Relaxed structures from a DFT study of N on C's site next to a vacancy of C in C (Fd-3m)

They can include metastable forms and reference structures, such as a clean host or a free molecule. Learned potentials proposed many of the starting structures, and made any amorphous part.

A periodic cell (C254N, charge +1), relaxed in DD-r2SCAN (17.3% exact exchange):
255
Lattice="-7.0913 7.0913 7.0913 7.0913 -7.0913 7.0913 7.0913 7.0913 -7.0913" pbc="T T T"
C 6.204 6.203 -6.201
C 7.088 5.318 -5.316
C 5.317 7.09 -5.316
C 6.203 4.432 -4.43
C 4.43 6.204 -4.431
C 3.544 3.545 -3.544
C 7.088 3.547 -3.545
C 10.547 3.633 -3.497
C 5.316 5.319 -3.543
C 2.659 2.658 -2.658
C 6.204 2.66 -2.658
C 4.431 4.433 -2.657
C 7.975 4.434 -2.659
C 6.202 6.206 -2.657
C 4.43 7.977 -2.658
C 3.546 1.773 -1.772
C 7.093 1.774 -1.774
C 1.77 3.542 -1.772
C 5.317 3.548 -1.77
C 8.86 3.554 -1.77
C 3.542 5.319 -1.771
C 7.087 5.322 -1.768
C 5.316 7.094 -1.77
C 3.544 8.864 -1.774
C 2.661 0.886 -0.884
C 6.206 0.888 -0.888
C 0.892 2.655 -0.88
C 4.432 2.66 -0.885
C 7.98 2.657 -0.889
C 2.658 4.432 -0.886
C 6.204 4.435 -0.883
C 4.433 6.208 -0.882
C 2.656 7.978 -0.887
C 0.003 -0.004 0.007
C 3.546 0.002 0
C 7.093 0.002 -0.002
C 10.64 -0.001 0
C 1.776 1.772 0.005
C 5.319 1.774 0
C 8.869 1.773 -0.005
C 0 3.542 -0.001
C 3.545 3.546 0.001
C 7.091 3.548 0.001
C 1.77 5.316 -0.001
C 5.317 5.324 0.007
C 3.536 7.09 -0.002
C 1.758 8.858 -0.013
C 2.658 -0.884 0.886
C 6.204 -0.885 0.885
C 9.75 -0.886 0.886
C 0.887 0.886 0.89
C 4.432 0.888 0.887
C 7.98 0.886 0.884
C 11.523 0.885 0.888
C -0.886 2.658 0.888
C 2.661 2.66 0.889
C 6.205 2.659 0.886
C 9.751 2.659 0.885
C 0.885 4.432 0.886
C 4.431 4.434 0.889
C 7.977 4.433 0.887
C 2.659 6.206 0.888
C 6.203 6.214 0.897
C 0.884 7.978 0.885
C 4.439 8.006 0.91
C 2.66 9.762 0.888
C 0.883 11.524 0.886
C 3.456 8.816 1.686
C 3.544 -1.765 1.77
C 10.635 -1.774 1.774
C 1.772 0.002 1.775
C 5.318 0.002 1.772
C 8.863 -0.001 1.771
C 0 1.773 1.775
C 3.546 1.774 1.775
C 7.092 1.773 1.771
C 10.637 1.772 1.773
C -1.773 3.545 1.773
C 1.773 3.546 1.774
C 5.319 3.546 1.774
C 8.864 3.545 1.773
C 0 5.318 1.771
C 3.546 5.32 1.775
C 7.091 5.32 1.777
C 1.768 7.089 1.764
C 5.315 7.105 1.797
C -0.003 8.864 1.772
C -1.775 10.635 1.775
C 1.763 10.638 1.772
C 9.747 -2.661 2.66
C 0.882 -0.883 2.658
C 4.43 -0.886 2.658
C 7.974 -0.889 2.66
C -0.888 0.887 2.661
C 2.658 0.888 2.661
C 6.204 0.886 2.659
C 9.749 0.885 2.659
C -2.66 2.659 2.66
C 0.886 2.66 2.661
C 4.432 2.659 2.66
C 7.977 2.658 2.659
C -0.886 4.433 2.66
C 2.66 4.434 2.66
C 6.205 4.431 2.661
C -2.659 6.204 2.659
C 0.889 6.208 2.661
C 4.434 6.207 2.663
C -0.887 7.977 2.659
C 2.681 8.004 2.667
C -2.661 9.75 2.66
C 0.884 9.752 2.658
C 5.313 -1.775 3.54
C 8.858 -1.779 3.545
C -0.004 0.003 3.549
C 3.544 0.002 3.546
C 7.088 -0.003 3.544
C 10.634 -0.002 3.546
C -1.774 1.773 3.547
C 1.771 1.774 3.548
C 5.317 1.772 3.546
C 8.863 1.771 3.545
C -3.545 3.544 3.545
C 0.001 3.547 3.546
C 3.545 3.546 3.547
C 7.091 3.544 3.546
C -1.772 5.319 3.545
C 1.778 5.323 3.545
C 5.321 5.316 3.55
C -3.545 7.091 3.546
C 0.001 7.093 3.545
C 3.568 7.104 3.544
C -1.774 8.865 3.546
C 1.773 8.869 3.541
C 1.758 -1.759 3.553
N 5.388 8.789 3.621
C 4.439 -2.682 4.404
C 7.967 -2.669 4.432
C 2.657 -0.885 4.432
C 6.201 -0.891 4.43
C 9.746 -0.89 4.433
C 0.884 0.888 4.434
C 4.43 0.886 4.433
C 7.975 0.885 4.431
C -0.887 2.66 4.433
C 2.658 2.659 4.434
C 6.203 2.658 4.432
C 9.749 2.658 4.431
C -2.659 4.432 4.431
C 0.888 4.435 4.433
C 4.432 4.431 4.434
C 7.979 4.429 4.433
C -4.43 6.203 4.433
C -0.886 6.206 4.431
C 2.668 6.214 4.432
C 6.211 6.195 4.44
C -2.659 7.979 4.431
C 0.89 7.98 4.43
C 4.477 7.971 4.439
C 2.681 9.743 4.406
C 7.105 -5.328 5.334
C 5.315 -3.569 5.305
C 3.536 -1.77 5.321
C 7.087 -1.779 5.315
C 1.768 0.003 5.323
C 5.316 -0.003 5.316
C 8.86 -0.004 5.316
C -0.003 1.775 5.322
C 3.543 1.773 5.321
C 7.087 1.77 5.316
C -1.773 3.547 5.317
C 1.772 3.548 5.32
C 5.317 3.544 5.32
C 8.863 3.544 5.317
C -3.545 5.319 5.317
C 0.002 5.321 5.316
C 3.548 5.319 5.32
C 7.094 5.312 5.323
C -5.313 7.087 5.323
C -1.772 7.095 5.316
C 1.778 7.094 5.316
C 5.327 7.075 5.335
C 3.568 8.866 5.306
C 6.211 -6.212 6.215
C 4.434 -4.435 6.203
C 2.659 -2.66 6.204
C 6.203 -2.669 6.196
C 0.884 -0.885 6.208
C 4.433 -0.89 6.202
C 7.975 -0.89 6.204
C -0.89 0.889 6.21
C 2.655 0.886 6.209
C 6.202 0.885 6.204
C -2.662 2.661 6.204
C 0.883 2.659 6.208
C 4.43 2.658 6.206
C 7.973 2.66 6.202
C -4.434 4.433 6.203
C -0.888 4.434 6.204
C 2.658 4.432 6.205
C 6.204 4.429 6.208
C -6.203 6.202 6.208
C -2.66 6.21 6.2
C 0.888 6.206 6.204
C 4.435 6.198 6.212
C 2.668 7.978 6.197
C 5.321 -5.322 7.094
C 3.546 -3.548 7.09
C 1.77 -1.771 7.094
C 5.317 -1.78 7.086
C -0.005 0.004 7.098
C 3.542 -0.001 7.092
C 7.087 -0.004 7.088
C -1.778 1.779 7.094
C 1.766 1.774 7.098
C 5.316 1.771 7.091
C -3.547 3.549 7.084
C 3.544 3.545 7.093
C 7.088 3.544 7.092
C 0 3.551 7.09
C -5.319 5.318 7.092
C -1.771 5.332 7.078
C 1.773 5.32 7.091
C 5.318 5.314 7.097
C 4.431 -2.661 7.976
C 2.658 -0.886 7.979
C 6.204 -0.89 7.975
C 0.876 0.887 7.988
C 4.431 0.885 7.977
C -0.912 2.656 7.997
C 2.656 2.659 7.98
C 6.203 2.658 7.978
C -2.668 4.436 7.974
C 0.884 4.431 7.979
C 4.431 4.429 7.981
C -1.738 3.626 8.784
C 3.545 -1.774 8.864
C 1.77 -0.001 8.868
C 5.317 -0.002 8.863
C -0.016 1.777 8.887
C 3.544 1.772 8.865
C 1.77 3.544 8.866
C 0 5.32 8.859
C -4.432 4.431 9.739
C 2.66 -2.662 9.751
C 0.892 -0.893 9.755
C -0.883 0.882 9.796
C 2.659 0.885 9.752
C 0.883 2.656 9.754
C -0.911 4.413 9.754
C 1.776 -1.777 10.638
C 0.014 -0.015 10.647
C 1.773 1.77 10.64
C -0.016 3.523 10.634
C 0.895 0.879 11.531
C -0.883 2.614 11.528

A periodic cell (C254N, net moment 1 μB), relaxed in DD-r2SCAN (17.3% exact exchange):
255
Lattice="-7.0913 7.0913 7.0913 7.0913 -7.0913 7.0913 7.0913 7.0913 -7.0913" pbc="T T T"
C 6.209 6.199 -6.196
C 7.094 5.315 -5.313
C 5.32 7.089 -5.316
C 6.205 4.429 -4.429
C 4.432 6.204 -4.431
C 3.544 3.544 -3.545
C 7.091 3.545 -3.544
C 5.318 5.317 -3.544
C 3.545 7.09 -3.546
C 6.205 2.658 -2.658
C 9.752 2.665 -2.66
C 4.431 4.431 -2.659
C 7.973 4.437 -2.658
C 6.203 6.206 -2.658
C 4.432 7.977 -2.659
C 2.66 9.749 -2.659
C 7.093 1.773 -1.773
C 5.318 3.545 -1.772
C 8.854 3.558 -1.772
C 3.543 5.316 -1.773
C 7.088 5.322 -1.772
C 5.317 7.091 -1.773
C 3.546 8.863 -1.773
C 1.775 10.634 -1.772
C 10.569 1.87 -1.706
C 2.658 0.885 -0.886
C 6.207 0.887 -0.887
C 4.431 2.657 -0.887
C 7.978 2.661 -0.886
C 11.52 2.661 -0.889
C 2.655 4.427 -0.888
C 6.203 4.433 -0.886
C 4.43 6.204 -0.887
C 2.659 7.976 -0.887
C 0.887 9.748 -0.886
C 0.009 -0.007 0.012
C 3.546 0 0
C 7.095 0.001 -0.002
C 1.77 1.769 0
C 5.319 1.773 0.001
C 8.863 1.775 0.005
C 12.403 1.758 -0.01
C 3.544 3.541 -0.003
C 7.09 3.547 0.002
C 1.77 5.315 -0.003
C 5.317 5.318 0
C 3.544 7.09 -0.002
C 1.772 8.863 -0.002
C 0.002 10.632 0.003
C 2.661 -0.887 0.888
C 6.207 -0.885 0.885
C 0.89 0.883 0.891
C 4.432 0.887 0.886
C 7.979 0.887 0.887
C 11.525 0.885 0.885
C 2.657 2.657 0.885
C 6.205 2.661 0.889
C 9.75 2.661 0.889
C 0.884 4.429 0.885
C 4.431 4.427 0.882
C 7.975 4.434 0.89
C 2.657 6.202 0.882
C 6.201 6.207 0.889
C 0.882 7.976 0.881
C 4.43 7.978 0.886
C -0.886 9.748 0.889
C 2.659 9.75 0.885
C 0.888 11.521 0.889
C 3.546 -1.771 1.773
C 7.093 -1.771 1.771
C 10.639 -1.774 1.772
C 1.775 -0.001 1.776
C 5.319 0.001 1.772
C 8.869 0.001 1.769
C -0.001 1.77 1.773
C 3.545 1.773 1.773
C 7.091 1.774 1.774
C 10.637 1.773 1.773
C 1.771 3.543 1.771
C 5.317 3.548 1.776
C 8.862 3.547 1.776
C -0.001 5.316 1.771
C 3.546 5.307 1.762
C 7.087 5.321 1.778
C -1.773 7.091 1.774
C 1.763 7.091 1.761
C 5.313 7.091 1.773
C 0 8.862 1.774
C 3.543 8.865 1.768
C -1.773 10.633 1.777
C 1.774 10.636 1.774
C 2.659 -2.658 2.66
C 6.203 -2.658 2.658
C 9.75 -2.659 2.659
C 0.887 -0.887 2.662
C 4.432 -0.886 2.659
C 7.98 -0.887 2.657
C -0.887 0.886 2.66
C 2.66 0.886 2.661
C 6.205 0.887 2.659
C 9.751 0.886 2.658
C -2.66 2.659 2.659
C 0.885 2.658 2.659
C 4.432 2.66 2.66
C 7.977 2.66 2.661
C -0.887 4.43 2.658
C 2.659 4.43 2.657
C 6.203 4.439 2.668
C -2.66 6.206 2.661
C 0.886 6.204 2.657
C 4.429 6.208 2.658
C 7.966 6.206 2.669
C -0.886 7.977 2.66
C 2.661 7.978 2.653
C 6.181 7.976 2.673
C -2.66 9.748 2.662
C 0.889 9.749 2.661
C 4.424 9.754 2.656
C 3.478 7.025 3.449
C 3.543 -3.541 3.545
C 7.09 -3.544 3.545
C 1.772 -1.771 3.547
C 5.318 -1.772 3.546
C 8.863 -1.774 3.545
C 0 0 3.547
C 3.546 0.001 3.547
C 7.092 0 3.544
C -1.773 1.773 3.546
C 1.773 1.773 3.546
C 5.318 1.773 3.546
C 8.864 1.772 3.546
C -3.546 3.546 3.546
C 0 3.545 3.545
C 3.546 3.546 3.546
C 7.091 3.546 3.549
C -1.773 5.318 3.545
C 1.772 5.314 3.544
C 8.861 5.319 3.55
C -3.547 7.092 3.547
C 0.002 7.091 3.545
C -1.773 8.863 3.547
C 1.777 8.863 3.547
C 5.312 5.329 3.561
C 7.073 7.096 3.565
C 4.43 -2.658 4.432
C 7.975 -2.661 4.432
C 2.659 -0.885 4.433
C 6.204 -0.887 4.431
C 9.749 -0.888 4.432
C 0.886 0.887 4.433
C 4.432 0.886 4.433
C 7.977 0.886 4.431
C -0.886 2.659 4.432
C 2.66 2.66 4.433
C 6.205 2.658 4.433
C -2.659 4.432 4.432
C 0.888 4.432 4.431
C 4.433 4.433 4.433
C 7.981 4.427 4.435
C -4.433 6.205 4.433
C -0.885 6.205 4.431
C 2.677 6.219 4.428
C -2.66 7.977 4.433
C 0.892 7.979 4.431
C 6.2 6.204 4.472
C 8.857 -3.552 5.317
C 5.313 -3.546 5.318
C 3.544 -1.771 5.32
C 7.089 -1.774 5.318
C 1.772 0.001 5.32
C 5.317 0 5.318
C 8.863 -0.001 5.318
C 0.001 1.774 5.319
C 3.545 1.773 5.32
C 7.091 1.772 5.318
C -1.772 3.546 5.318
C 1.777 3.55 5.318
C 5.32 3.544 5.321
C -3.546 5.319 5.319
C 0.004 5.321 5.317
C 3.564 5.331 5.313
C 7.1 5.306 5.326
C -5.32 7.089 5.321
C -1.772 7.092 5.318
C 1.785 7.098 5.312
C -3.547 8.863 5.318
N 5.38 7.022 5.388
C 7.966 -4.442 6.204
C 2.657 -2.655 6.208
C 6.201 -2.661 6.203
C 0.884 -0.885 6.207
C 4.43 -0.886 6.206
C 7.975 -0.888 6.203
C -0.887 0.887 6.205
C 2.658 0.887 6.206
C 6.203 0.885 6.204
C -2.659 2.659 6.204
C 0.889 2.662 6.205
C 4.432 2.659 6.206
C -4.431 4.431 6.205
C -0.885 4.434 6.204
C 2.668 4.44 6.204
C 6.209 4.424 6.211
C -6.2 6.199 6.21
C -2.659 6.206 6.204
C 0.894 6.209 6.201
C 4.471 6.203 6.207
C 6.2 7.938 6.206
C 2.677 7.982 6.191
C 7.087 -3.55 7.089
C 3.546 -3.535 7.103
C 1.77 -1.77 7.095
C 5.317 -1.773 7.092
C -0.002 0.001 7.093
C 3.543 0.001 7.094
C 7.088 -0.001 7.088
C -1.774 1.773 7.091
C 1.772 1.774 7.092
C 5.318 1.772 7.093
C -3.545 3.546 7.09
C 0.001 3.548 7.09
C 3.548 3.546 7.092
C -5.315 5.316 7.094
C -1.772 5.322 7.088
C 1.778 5.322 7.088
C 5.324 5.305 7.105
C 3.564 7.097 7.079
C 6.203 -4.44 7.971
C 4.431 -2.655 7.983
C 2.655 -0.885 7.983
C 6.203 -0.887 7.977
C 0.883 0.887 7.98
C 4.431 0.886 7.979
C -0.888 2.661 7.977
C 2.658 2.66 7.978
C -2.66 4.437 7.973
C 0.888 4.434 7.976
C 4.434 4.426 7.984
C 2.668 6.206 7.969
C 5.317 -3.549 8.862
C 3.544 -1.77 8.869
C 1.766 0.001 8.87
C -0.002 1.773 8.863
C 3.544 1.772 8.866
C 1.772 3.546 8.864
C -1.775 3.556 8.854
C 2.657 -2.657 9.753
C 2.656 0.886 9.753
C 0.883 2.658 9.752
C -1.739 1.844 10.566
C 1.768 1.771 10.638
C 0.88 0.884 11.526
C -0.91 2.646 11.525
C 2.656 2.657 11.524
C -0.019 1.754 12.405

A periodic cell (C254N, charge -1, net moment 2 μB), relaxed in DD-r2SCAN (17.3% exact exchange):
255
Lattice="-7.0913 7.0913 7.0913 7.0913 -7.0913 7.0913 7.0913 7.0913 -7.0913" pbc="T T T"
C 6.222 6.222 -6.197
C 7.109 5.332 -5.308
C 5.323 7.093 -5.32
C 7.946 6.147 -4.374
C 4.434 6.206 -4.432
C 3.544 3.545 -3.544
C 7.09 3.545 -3.544
C 10.634 3.547 -3.547
C 5.319 5.318 -3.545
C 8.859 5.319 -3.546
C 3.547 7.091 -3.547
C 6.202 2.658 -2.657
C 9.748 2.659 -2.659
C 4.431 4.432 -2.658
C 2.659 6.205 -2.659
C 6.201 6.208 -2.656
C 4.436 7.976 -2.664
C 7.981 4.423 -2.65
C 3.534 1.77 -1.761
C 7.088 1.771 -1.77
C 10.633 1.774 -1.775
C 5.314 3.544 -1.77
C 8.861 3.54 -1.767
C 3.544 5.317 -1.772
C 7.09 5.317 -1.772
C 1.773 7.092 -1.773
C 5.317 7.089 -1.772
C 3.548 8.864 -1.776
C 1.774 10.636 -1.773
C 2.641 0.879 -0.868
C 6.201 0.885 -0.885
C 9.748 0.886 -0.886
C 4.426 2.655 -0.882
C 7.976 2.656 -0.883
C 11.517 2.662 -0.889
C 2.656 4.43 -0.886
C 6.202 4.431 -0.885
C 9.748 4.432 -0.886
C 0.886 6.206 -0.886
C 4.429 6.204 -0.885
C 2.659 7.978 -0.887
C 0.887 9.753 -0.885
C 2.655 11.521 -0.888
C 0 0.044 0.001
C 3.531 -0.01 0.02
C 7.089 -0.001 0.001
C 10.636 0.001 0
C 1.728 1.772 0.001
C 5.312 1.768 0.005
C 8.862 1.771 0.002
C 12.4 1.779 -0.005
C 3.534 3.535 0.003
C 7.088 3.544 0.002
C 10.633 3.548 0
C 1.771 5.318 0
C 5.314 5.315 0.001
C 8.862 5.319 0
C 0.001 7.093 0.002
C 3.544 7.091 0.001
C 7.09 7.09 -0.001
C 1.773 8.866 0.001
C 0.003 10.643 0.005
N 0.799 0.973 0.8
C 6.202 -0.887 0.887
C 9.75 -0.886 0.887
C 4.423 0.882 0.892
C 7.976 0.886 0.888
C 11.522 0.888 0.885
C 2.641 2.641 0.894
C 6.201 2.658 0.888
C 9.748 2.659 0.887
C 0.884 4.432 0.885
C 4.426 4.427 0.888
C 7.976 4.432 0.887
C -0.888 6.206 0.887
C 2.657 6.204 0.887
C 6.203 6.203 0.886
C 0.886 7.978 0.888
C 4.431 7.977 0.886
C -0.886 9.753 0.888
C 2.658 9.752 0.887
C 0.89 11.532 0.892
C 0 1.772 1.729
C 7.09 -1.772 1.772
C 10.638 -1.771 1.773
C 5.313 -0.002 1.775
C 8.863 0 1.773
C 3.531 1.754 1.783
C 7.089 1.773 1.775
C 10.636 1.773 1.772
C 1.77 3.54 1.772
C 5.318 3.546 1.775
C 8.862 3.546 1.774
C -0.001 5.318 1.772
C 3.543 5.316 1.773
C 7.09 5.319 1.774
C -1.774 7.092 1.774
C 1.771 7.091 1.773
C 5.317 7.09 1.772
C -0.001 8.866 1.775
C 3.544 8.864 1.772
C -1.774 10.637 1.775
C 1.773 10.641 1.775
C -0.87 0.879 2.642
C 0.893 2.641 2.642
C 2.659 -2.657 2.66
C 6.204 -2.659 2.658
C 9.75 -2.659 2.659
C 4.428 -0.887 2.66
C 7.977 -0.885 2.659
C 2.716 0.916 2.717
C 6.202 0.886 2.66
C 9.75 0.886 2.659
C 4.433 2.661 2.657
C 7.976 2.66 2.661
C -0.888 4.43 2.657
C 2.657 4.429 2.659
C 6.205 4.434 2.66
C -2.661 6.205 2.661
C 0.885 6.204 2.659
C 4.43 6.204 2.659
C -0.889 7.978 2.661
C 2.657 7.978 2.659
C 6.204 7.977 2.659
C 0.886 9.752 2.66
C 4.431 9.75 2.658
C -0.89 11.521 2.657
C 7.089 -3.543 3.543
C 5.316 -1.771 3.544
C 8.863 -1.77 3.544
C 0.018 -0.01 3.533
C 3.544 0.004 3.546
C 7.09 0.001 3.546
C -1.763 1.77 3.536
C 1.781 1.754 3.532
C 5.318 1.773 3.548
C 8.864 1.773 3.545
C -3.546 3.545 3.545
C 0.001 3.535 3.536
C 3.545 3.544 3.546
C 7.09 3.549 3.549
C -1.773 5.317 3.545
C 1.772 5.316 3.544
C 5.318 5.319 3.547
C -3.548 7.091 3.549
C -0.001 7.091 3.545
C 3.542 7.091 3.544
C -1.777 8.864 3.549
C 1.77 8.864 3.546
C 5.315 8.865 3.543
C 9.747 -4.432 4.434
C 4.429 -2.657 4.431
C 7.976 -2.655 4.428
C 2.659 -0.887 4.43
C 6.204 -0.885 4.432
C 0.89 0.882 4.424
C 4.44 0.882 4.442
C 7.977 0.887 4.433
C -0.884 2.655 4.427
C 2.655 2.661 4.435
C 6.205 2.661 4.434
C 9.75 2.658 4.431
C -2.66 4.432 4.432
C 0.887 4.427 4.428
C 4.431 4.432 4.433
C 7.978 4.437 4.438
C -4.434 6.206 4.436
C -0.887 6.204 4.431
C 2.658 6.204 4.432
C 6.204 6.207 4.434
C -2.665 7.976 4.438
C 0.884 7.977 4.433
C 4.427 7.978 4.428
C 5.314 -3.543 5.316
C 8.859 -3.539 5.313
C 3.542 -1.771 5.317
C 7.089 -1.77 5.317
C 1.773 -0.002 5.315
C 5.323 0.002 5.324
C 0.003 1.768 5.313
C 3.546 1.773 5.319
C 7.092 1.775 5.321
C -1.772 3.544 5.316
C 1.774 3.546 5.319
C 5.319 3.549 5.321
C -3.547 5.318 5.32
C -0.001 5.315 5.315
C 3.546 5.319 5.32
C 7.093 5.329 5.33
C -5.321 7.093 5.324
C -1.774 7.089 5.318
C 1.771 7.09 5.318
C 5.311 7.095 5.313
C 7.971 -4.418 6.191
C 6.201 -2.654 6.202
C 0.886 -0.887 6.204
C 4.431 -0.885 6.206
C -0.886 0.885 6.203
C 2.658 0.886 6.204
C 6.207 0.887 6.209
C -2.659 2.658 6.204
C 0.886 2.658 6.203
C 4.432 2.661 6.206
C -0.887 4.431 6.204
C 2.659 4.434 6.206
C 6.208 4.437 6.209
C -6.199 6.222 6.223
C -2.658 6.208 6.203
C 0.885 6.203 6.204
C 4.433 6.207 6.205
C 6.189 7.983 6.191
C 7.084 -3.538 7.086
C 5.315 -1.77 7.091
C 3.544 0.001 7.091
C -1.772 1.771 7.09
C 1.773 1.773 7.09
C 5.319 1.775 7.093
C -3.545 3.545 7.092
C 0 3.544 7.09
C 3.548 3.549 7.092
C -5.31 5.332 7.111
C -1.774 5.317 7.092
C 1.772 5.319 7.092
C 5.328 5.329 7.094
C -4.375 6.147 7.948
C 6.19 -4.418 7.973
C 4.427 -2.655 7.978
C 2.657 -0.885 7.978
C 0.886 0.886 7.977
C 4.431 0.887 7.978
C -0.884 2.656 7.978
C 2.659 2.66 7.978
C -2.651 4.423 7.983
C 0.886 4.432 7.977
C 4.436 4.437 7.979
C 5.311 -3.539 8.861
C 3.542 -1.77 8.865
C 1.771 0 8.865
C 0.001 1.771 8.863
C 3.544 1.773 8.865
C -1.769 3.54 8.862
C 1.773 3.546 8.864
C -3.547 5.319 8.861
C 4.433 -4.432 9.748
C 0.886 2.659 9.75
C 2.658 -2.659 9.752
C 0.885 -0.886 9.751
C 2.657 0.886 9.751
C 4.429 2.658 9.751
C 1.772 -1.771 10.64
C -0.001 0.001 10.638
C 1.771 1.773 10.638
C 0.884 0.888 11.524
C -0.891 2.662 11.519
C -0.007 1.779 12.402
